Relaxed structures from a DFT study of an adlayer of atomic N on Ru(10-11)

They can include metastable forms and reference structures, such as a clean host or a free molecule. Learned potentials proposed many of the starting structures, and made any amorphous part.

A slab (N21Ru56), relaxed in rev-vdW-DF2 with the first 28 atoms held:
77
Lattice="9.7555 0 0 -4.8777 9.4871 0 0 0 22.5" pbc="T T F"
Ru 3.493 0 6
Ru 8.371 1.355 6
Ru 3.493 2.711 6
Ru -1.385 4.066 6
Ru 3.493 5.421 6
Ru -1.385 6.777 6
Ru 3.493 8.132 6
Ru 0.866 0 6.343
Ru 5.743 1.355 6.343
Ru 0.866 2.711 6.343
Ru 5.744 4.066 6.343
Ru 0.866 5.421 6.343
Ru 5.744 6.777 6.343
Ru 0.866 8.132 6.343
Ru 7.241 0 8.058
Ru 2.363 1.355 8.058
Ru 7.241 2.711 8.058
Ru 2.363 4.066 8.058
Ru -2.515 5.421 8.058
Ru 2.363 6.777 8.058
Ru -2.515 8.132 8.058
Ru 4.614 0 8.401
Ru -0.264 1.355 8.401
Ru 4.614 2.711 8.401
Ru -0.264 4.066 8.401
Ru 4.614 5.421 8.401
Ru -0.264 6.777 8.401
Ru 4.614 8.132 8.401
Ru 6.152 1.36 10.083
Ru 1.272 2.724 10.068
Ru 6.143 4.075 10.1
Ru 1.286 5.454 10.109
Ru 6.16 6.75 10.107
Ru 1.267 8.128 10.094
Ru -3.606 9.479 10.068
Ru 3.485 1.357 10.411
Ru 3.479 4.098 10.443
Ru -1.338 5.394 10.436
Ru 3.537 6.809 10.431
Ru -1.399 8.101 10.438
Ru 8.445 0.008 10.49
Ru -1.308 2.703 10.496
Ru 4.988 0.006 12.088
Ru 4.981 2.698 12.098
N 9.002 0.035 12.435
N 3.519 1.346 12.406
Ru 7.388 1.36 12.439
N -0.725 2.674 12.439
N 3.451 4.068 12.427
N -0.966 5.391 12.36
N 3.936 6.814 12.355
N -1.406 8.129 12.418
Ru 7.335 3.948 12.488
Ru 2.459 8.248 12.489
Ru 5.159 5.285 12.615
Ru 0.278 6.903 12.624
Ru 2.536 5.683 13.385
Ru -2.353 6.535 13.402
Ru 0.246 4.198 13.492
Ru 5.11 8.022 13.503
Ru 0.23 1.338 13.657
Ru 2.591 2.705 13.697
Ru -2.276 9.469 13.704
N 6.263 3.488 14.234
N 1.394 8.7 14.24
N 5.468 4.433 14.439
N 0.595 7.76 14.444
N 6.604 1.352 14.475
N 2.58 5.847 14.995
N -2.318 6.332 15.007
N 6.351 2.451 15.149
N 0.035 4.318 15.092
N 4.884 7.894 15.101
N 6.355 0.255 15.151
N -0.201 1.363 15.223
N 2.997 2.837 15.257
N -1.839 9.351 15.257
